Relaxed surfaces of FePd6Bi (Fm-3m)

Miller indices refer to the conventional cell with roughly a = 8.0 Å. A slab's termination, or an adsorbate's site, needn't be the most stable one. Unless it was free, the lattice is the bulk crystal's, which may come from another functional.

A (111) slab (2 Bi, 2 Fe and 12 Pd atoms, net moment 0.1 μB), relaxed in RPBE with the first 8 atoms held:
16
Lattice="5.7347 0 0 -2.8674 4.9664 0 0 0 21.4859" pbc="T T F"
Pd 2.867 0.01 5.982
Pd 1.442 2.478 5.982
Pd 4.292 2.478 5.982
Fe 0 0 6.21
Pd 1.434 0.828 8.322
Pd 4.301 0.828 8.322
Bi 0 3.311 8.322
Pd 2.867 3.311 8.322
Pd 0 1.633 10.669
Fe 2.867 1.655 10.675
Pd -1.453 4.15 10.669
Pd 1.453 4.15 10.669
Pd 2.867 0.028 12.9
Pd 1.458 2.469 12.9
Pd 4.277 2.469 12.9
Bi 0 0 13.159

A (111) slab with O added as an adsorbate (2 Bi, 2 Fe, 1 O and 12 Pd atoms, net moment 0.2 μB), relaxed in RPBE with the first 8 atoms held:
17
Lattice="5.7347 0 0 -2.8674 4.9664 0 0 0 21.4859" pbc="T T F"
Bi 0 0 5.846
Pd 2.867 0.029 6.086
Pd 1.459 2.469 6.086
Pd 4.276 2.469 6.086
Pd 0 1.655 8.322
Fe 2.867 1.655 8.322
Pd -1.434 4.139 8.322
Pd 1.434 4.139 8.322
Pd 1.482 0.807 10.596
Pd 2.91 3.28 10.596
Pd 4.34 0.805 10.672
Bi 0.038 3.289 10.759
Fe 5.655 0.046 12.902
Pd 1.494 2.448 12.969
Pd 2.952 0.024 13.058
Pd 4.322 2.398 13.058
O -1.716 4.302 13.998

A (111) slab with O added as an adsorbate (2 Bi, 2 Fe, 1 O and 12 Pd atoms, net moment 0.2 μB), relaxed in RPBE with the first 8 atoms held:
17
Lattice="5.7347 0 0 -2.8674 4.9664 0 0 0 21.4859" pbc="T T F"
Bi 0 0 5.846
Pd 2.867 0.029 6.086
Pd 1.459 2.469 6.086
Pd 4.276 2.469 6.086
Pd 0 1.655 8.322
Fe 2.867 1.655 8.322
Pd -1.434 4.139 8.322
Pd 1.434 4.139 8.322
Pd 1.42 0.831 10.637
Pd 4.278 0.841 10.593
Pd 2.858 3.321 10.637
Bi -0.033 3.33 10.763
Fe -2.792 4.923 12.895
Pd 1.37 2.52 12.978
Pd 2.724 0.062 13.084
Pd 4.176 2.577 13.084
O 4.558 0.68 13.976

A (111) slab (2 Bi, 2 Fe and 12 Pd atoms, net moment 0.1 μB), relaxed in RPBE with the first 8 atoms held:
16
Lattice="5.7347 0 0 -2.8674 4.9664 0 0 0 21.4859" pbc="T T F"
Bi 0 0 5.846
Pd 2.867 0.029 6.086
Pd 1.459 2.469 6.086
Pd 4.276 2.469 6.086
Pd 0 1.655 8.322
Fe 2.867 1.655 8.322
Pd -1.434 4.139 8.322
Pd 1.434 4.139 8.322
Pd 1.441 0.828 10.633
Pd 4.3 0.828 10.631
Pd 2.871 3.305 10.633
Bi 0.004 3.309 10.768
Fe 0 0 12.752
Pd 2.875 0.017 13.026
Pd 1.459 2.469 13.026
Pd 4.29 2.468 13.026

A (111) slab with CO added as an adsorbate (2 Bi, 1 C, 2 Fe, 1 O and 12 Pd atoms), relaxed in RPBE with the first 8 atoms held:
18
Lattice="5.7347 0 0 -2.8674 4.9664 0 0 0 21.4859" pbc="T T F"
Pd 2.867 0.01 5.982
Pd 1.442 2.478 5.982
Pd 4.292 2.478 5.982
Fe 0 0 6.21
Pd 1.434 0.828 8.322
Pd 4.301 0.828 8.322
Bi 0 3.311 8.322
Pd 2.867 3.311 8.322
Fe 2.866 1.656 10.577
Pd -0.002 1.641 10.691
Pd -1.448 4.145 10.691
Pd 1.443 4.145 10.69
Pd 2.865 0.041 12.976
Pd 1.466 2.463 12.976
Pd 4.262 2.462 12.978
Bi 2.865 4.966 13.107
C 2.864 1.655 14.358
O 2.863 1.655 15.542
